Relaxed crystal structures

Li2MnTe2 (P-3m1), relaxed in r2SCAN+rVV10:
{"group": "P-3m1", "cell": {"a": 4.351, "c": 7.067}, "sites": [["Mn", "1a", 0, 0, 0], ["Te", "2d", "1/3", "2/3", 0.2265], ["Li", "2d", "1/3", "2/3", 0.6246]]}

Mg2MnAl2N5 (C2), relaxed in r2SCAN+rVV10:
{"group": "C2", "cell": {"a": 9.713, "b": 4.505, "c": 7.228, "beta": 134.94}, "sites": [["Mn", "2a", 0, 0, 0], ["Al", "4c", 0.1993, 0.0008, 0.8025], ["Mg", "4c", 0.403, 0.0159, 0.6014], ["N", "4c", 0.1075, 0.2303, 0.9214], ["N", "4c", 0.1876, 0.7729, 0.2611], ["N", "2b", 0, 0.8055, 0.5]]}

Li2MnO2 (Immm), relaxed in r2SCAN+rVV10:
{"group": "Immm", "cell": {"a": 3.885, "b": 2.782, "c": 8.943}, "sites": [["Mn", "2a", 0, 0, 0], ["O", "4j", 0.5, 0, 0.3536], ["Li", "4i", 0, 0, 0.3059]]}

Li2MnO2 (Immm), relaxed in r2SCAN+rVV10:
{"group": "Immm", "cell": {"a": 3.565, "b": 3, "c": 9.818}, "sites": [["Mn", "2a", 0, 0, 0], ["O", "4j", 0.5, 0, 0.3535], ["Li", "4i", 0, 0, 0.2775]]}

Li2MnO2 (C2), relaxed in r2SCAN+rVV10:
{"group": "C2", "cell": {"a": 4.865, "b": 8.905, "c": 4.778, "beta": 107.65}, "sites": [["Mn", "2a", 0, 0, 0], ["Mn", "2b", 0, 0.8181, 0.5], ["Li", "2b", 0, 0.5007, 0.5], ["Li", "2b", 0, 0.199, 0.5], ["Li", "2a", 0, 0.2998, 0], ["Li", "2a", 0, 0.691, 0], ["O", "4c", 0.2409, 0.1495, 0.2439], ["O", "4c", 0.2381, 0.8486, 0.2428]]}

Li2MnO2 (P1), relaxed in r2SCAN+rVV10:
{"group": "P1", "cell": {"a": 5.096, "b": 5.378, "c": 4.842, "alpha": 57.83, "beta": 104.05, "gamma": 115.75}, "sites": [["Mn", "1a", 0, 0, 0], ["Mn", "1a", 0.4922, 0.1832, 0.6422], ["Li", "1a", 0.0053, 0.3961, 0.2893], ["Li", "1a", 0.5568, 0.4471, -0.0062], ["Li", "1a", 0.0379, 0.6007, 0.6864], ["Li", "1a", 0.4984, 0.7864, 0.2918], ["O", "1a", 0.7824, 0.1995, 0.0254], ["O", "1a", 0.2583, 0.3933, 0.6833], ["O", "1a", 0.7487, 0.5864, 0.3041], ["O", "1a", 0.2013, 0.8036, -0.0564]]}

Li2MnO2 (Immm), relaxed in HSE06:
{"group": "Immm", "cell": {"a": 3.862, "b": 2.796, "c": 9.06}, "sites": [["Mn", "2a", 0, 0, 0], ["O", "4j", 0.5, 0, 0.3553], ["Li", "4i", 0, 0, 0.3009]]}

Li2MnO2 (P-3m1), relaxed in HSE06:
{"group": "P-3m1", "cell": {"a": 3.161, "c": 5.26}, "sites": [["Mn", "1a", 0, 0, 0], ["O", "2d", "1/3", "2/3", 0.2474], ["Li", "2d", "1/3", "2/3", 0.6301]]}

Ag2MnO2 (C2/m), relaxed in r2SCAN+rVV10:
{"group": "C2/m", "cell": {"a": 5.139, "b": 2.903, "c": 8.886, "beta": 101.78}, "sites": [["Mn", "2a", 0, 0, 0], ["O", "4i", 0.7022, 0, 0.1145], ["Ag", "4i", 0.7906, 0, 0.3719]]}

Be4MnN4Cl (I-4), relaxed in r2SCAN+rVV10:
{"group": "I-4", "cell": {"a": 6.58, "c": 4.171}, "sites": [["Mn", "2a", 0, 0, 0], ["Cl", "2d", 0, 0.5, 0.75], ["Be", "8g", 0.2324, 0.3821, 0.0445], ["N", "8g", 0.0985, 0.1976, 0.2511]]}
